Relaxed surfaces of LiTa3O8 (C2/c)

Miller indices refer to the conventional cell with roughly a = 9.4 Å, b = 11.6 Å, c = 5.0 Å, beta = 90.9°. A slab's termination, or an adsorbate's site, needn't be the most stable one. Unless it was free, the lattice is the bulk crystal's, which may come from another functional.

A (110) slab (4 Li, 32 O and 12 Ta atoms), relaxed in r2SCAN:
48
Lattice="5.0446 0 0 0.0785 7.4603 0 0 0 30.6876" pbc="T T F"
O 0.827 3.217 7.347
O 3.04 4.608 8.7
Ta 1.404 3.604 8.913
O 0.571 5.449 9.346
O 2.369 1.928 9.433
Li 1.533 7.212 9.604
O 4.802 3.077 10.121
Ta 3.973 5.233 10.228
O 3.416 7.058 10.151
Ta 3.81 1.497 10.59
O 0.496 0.656 11.185
O 2.358 4.324 11.226
O 4.826 5.213 12.023
O 2.976 1.68 12.223
Ta 1.361 4.512 12.819
Ta 1.255 0.665 12.998
O 2.078 6.409 13.033
O 0.46 2.74 13.116
O 4.702 0.422 13.917
O 2.972 3.913 13.901
Li 3.822 6.001 14.201
Ta 3.847 2.287 14.277
O 2.229 1.315 14.619
O 0.579 4.996 14.714
O 4.544 2.464 15.973
O 2.894 6.145 16.069
Ta 1.276 5.174 16.411
Li 1.301 1.459 16.487
O 2.152 3.547 16.787
O 0.421 7.038 16.771
O 4.663 4.72 17.571
O 3.046 1.051 17.654
Ta 3.868 6.795 17.69
Ta 3.762 2.949 17.869
O 2.147 5.781 18.464
O 0.297 2.247 18.665
O 2.765 3.136 19.462
O 4.628 6.804 19.503
Ta 1.313 5.963 20.097
O 1.707 0.402 20.537
Ta 1.15 2.227 20.46
O 0.321 4.383 20.567
Li 3.59 0.248 21.084
O 4.552 2.012 21.342
O 2.754 5.532 21.254
Ta 3.719 3.856 21.775
O 2.083 2.853 21.988
O 4.296 4.243 23.34

A (22-1) slab (8 Li, 64 O and 24 Ta atoms), relaxed in r2SCAN:
96
Lattice="7.4607 0 0 -1.6091 12.3807 0 0 0 26.4734" pbc="T T F"
O 1.592 1.454 7.52
O 4.478 7.726 7.606
O -0.818 11.199 7.705
O 3.007 5.606 7.847
O 3.372 10.404 7.875
O 0.742 4.175 8.04
Li 4.748 11.736 8.248
O -0.661 6.37 8.303
O 3.922 0.72 8.477
Ta 4.882 6.034 8.45
O 1.818 7.892 8.531
Li -0.523 9.468 8.541
Ta 0.454 12.195 8.531
O 6.411 1.818 8.56
O 5.029 4.102 8.642
Ta 1.301 6.014 8.558
Ta 0.719 2.487 8.824
Ta 3.502 8.904 8.774
Ta 4.618 2.287 9.191
O 5.338 9.316 9.642
O 0.949 10.547 9.576
O 2.753 2.967 9.668
O 1.216 0.672 9.923
O 4.364 6.699 10.096
O 1.522 5.646 10.376
O 4.499 11.707 10.615
O 0.405 3.169 10.689
O 3.069 9.38 10.77
O 5.023 1.935 10.995
O 0.591 8.167 11.182
Ta 5.137 9.938 11.418
Ta 1.291 9.969 11.357
Ta 2.13 3.643 11.455
O 3.797 4.625 11.719
O 6.334 5.765 11.695
Li 6.279 3.645 11.763
O -0.6 10.583 11.772
O 1.928 11.825 11.771
Li 1.325 0.318 11.874
Ta 5.242 0.229 11.997
Ta 4.43 6.415 12.086
Ta 0.564 6.468 12.064
O 5.164 8.228 12.27
O 2.424 2.125 12.514
O 7.032 0.97 12.691
O 2.669 7.028 12.654
O 1.235 4.725 12.775
O 4.231 10.903 13.046
O 1.514 9.622 13.427
O 6.119 3.419 13.699
O 4.686 1.116 13.819
O 0.322 7.174 13.783
O 4.931 6.019 13.959
O 0.581 12.297 14.204
Ta 2.925 1.729 14.387
Ta 6.79 1.676 14.409
Ta 2.113 7.915 14.476
Li 6.03 7.826 14.599
Li 1.075 4.499 14.71
O 3.817 8.7 14.702
O -1.115 9.941 14.702
O 1.02 2.379 14.778
O 3.558 3.519 14.754
Ta 5.225 4.501 15.018
Ta 0.609 10.587 15.055
Ta 4.454 10.556 15.117
O 5.154 12.358 15.291
O 2.331 6.209 15.478
O 2.677 11.145 15.704
O -0.511 4.975 15.784
O 1.246 8.818 15.858
O 5.833 2.498 16.097
O 2.991 1.445 16.377
O 6.139 7.473 16.551
O 4.602 5.177 16.805
O 0.407 11.209 16.832
O 4.797 9.978 16.898
Ta 2.737 5.857 17.283
Ta 6.635 5.657 17.65
Ta 2.244 11.621 17.699
O 2.326 4.043 17.831
O 5.536 0.252 17.943
Ta 6.053 2.131 17.915
O 0.944 6.326 17.913
Ta 5.292 8.33 17.942
Li -1.192 11.057 17.933
Ta 2.472 2.11 18.023
O 3.433 7.425 17.996
O 0.555 1.774 18.171
Li 0.997 8.789 18.225
O 6.613 3.969 18.434
O 4.348 2.538 18.626
O 2.373 10.121 18.598
O -0.898 9.326 18.768
O 2.876 0.418 18.867
O 5.762 6.69 18.953

A (010) slab (4 Li, 32 O and 12 Ta atoms), relaxed in r2SCAN:
48
Lattice="5.0446 0 0 0.157 9.4273 0 0 0 25.3301" pbc="T T F"
O 3.098 1.757 6.851
O 4.626 7.671 6.851
O 0.446 3.558 7.529
O 2.234 5.87 7.529
Ta 4.053 2.422 8.122
Ta 3.671 7.005 8.122
Ta 1.34 4.714 8.733
O 2.908 3.595 9.067
O 4.816 5.833 9.067
Li 1.261 0 9.221
O 4.667 0.988 9.208
O 3.057 8.44 9.208
O 0.54 3.575 10.331
O 2.139 5.852 10.331
O 2.175 1.133 10.61
O 0.504 8.294 10.61
Ta 3.783 0 10.719
Li 3.862 4.714 10.844
Ta 1.249 2.479 11.658
Ta 1.43 6.949 11.658
O 4.645 1.268 11.95
O 3.079 8.159 11.95
O 2.864 3.373 12.113
O 4.86 6.054 12.113
O 0.342 3.373 13.217
O 2.337 6.054 13.217
O 2.123 1.268 13.38
O 0.557 8.159 13.38
Ta 3.771 2.479 13.673
Ta 3.953 6.949 13.673
Li 1.34 4.714 14.486
Ta 1.261 0 14.611
O 4.698 1.133 14.72
O 3.026 8.294 14.72
O 3.063 3.575 15
O 4.661 5.852 15
Li 3.783 0 16.11
O 2.145 0.988 16.122
O 0.535 8.44 16.122
O 0.386 3.595 16.263
O 2.293 5.833 16.263
Ta 3.862 4.714 16.597
Ta 1.531 2.422 17.208
Ta 1.148 7.005 17.208
O 2.968 3.558 17.801
O 4.756 5.87 17.801
O 0.576 1.757 18.479
O 2.104 7.671 18.479

A (11-1) slab (6 Li, 48 O and 18 Ta atoms), relaxed in r2SCAN with the first 26 atoms held:
72
Lattice="7.4607 0 0 -1.556 8.8259 0 0 0 27.5354" pbc="T T F"
O 1.572 5.182 11.626
O 4.28 6.473 11.733
Ta 2.172 3.034 12.066
Li 6.013 3.064 12.067
O 7.007 0.064 12.228
O 2.428 1.23 12.453
O 3.832 3.847 12.595
O 6.332 5.006 12.896
O 0.612 7.398 13.195
O 3.116 8.649 13.291
Ta 0.589 5.489 13.429
Ta 4.429 5.52 13.43
O 1.254 3.591 13.629
O 6.101 2.067 13.906
Ta 2.925 0.138 14.105
Ta 6.765 0.169 14.107
O 2.683 5.835 14.244
O 5.187 7.086 14.34
O 1.023 0.652 14.64
O 3.522 1.812 14.94
O 4.926 4.429 15.083
O 0.347 5.594 15.307
Li 1.342 2.594 15.468
Ta 5.183 2.625 15.47
O 1.519 8.011 15.803
O 5.783 0.477 15.909
O 1.737 1.436 7.741
O 5.502 6.464 7.712
Li 6.096 0.124 8.025
O 1.057 7.139 8.162
O 4.278 0.94 8.334
O 6.523 2.023 8.592
Ta 2.628 0.044 8.769
O 0.921 4.276 8.833
Ta 0.799 2.369 9.182
O 3.207 5.815 9.366
Ta 5.213 6.171 9.399
Ta 4.749 2.443 9.516
O 5.334 4.192 9.706
Ta 1.38 5.857 9.725
O 4.655 8.098 9.716
O 1.252 0.534 9.959
O 2.894 2.734 10.011
O -0.487 6.459 10.238
O 1.98 8.042 10.491
O 5.172 1.551 11.059
O 0.486 2.778 11.058
Ta 3.744 8.33 11.333
Li -0.268 8.254 11.486
Li 6.066 6.23 16.05
Ta 2.054 6.154 16.203
O 6.869 2.881 16.477
O 2.183 4.107 16.476
O 3.819 6.442 17.044
O -1.176 8.025 17.297
O 4.46 2.924 17.524
O 6.103 5.124 17.577
O 2.02 1.466 17.829
O 1.143 6.386 17.819
Ta 4.419 8.627 17.81
Ta 2.605 3.215 18.019
Ta 0.585 8.313 18.136
O 2.592 8.669 18.169
Ta 6.556 3.289 18.354
O 6.434 1.382 18.702
Ta 4.727 5.614 18.766
O 0.831 3.635 18.943
O 3.077 4.718 19.202
O 4.741 7.345 19.374
Li 1.259 5.535 19.51
O 5.617 4.223 19.794
O 0.297 8.02 19.823
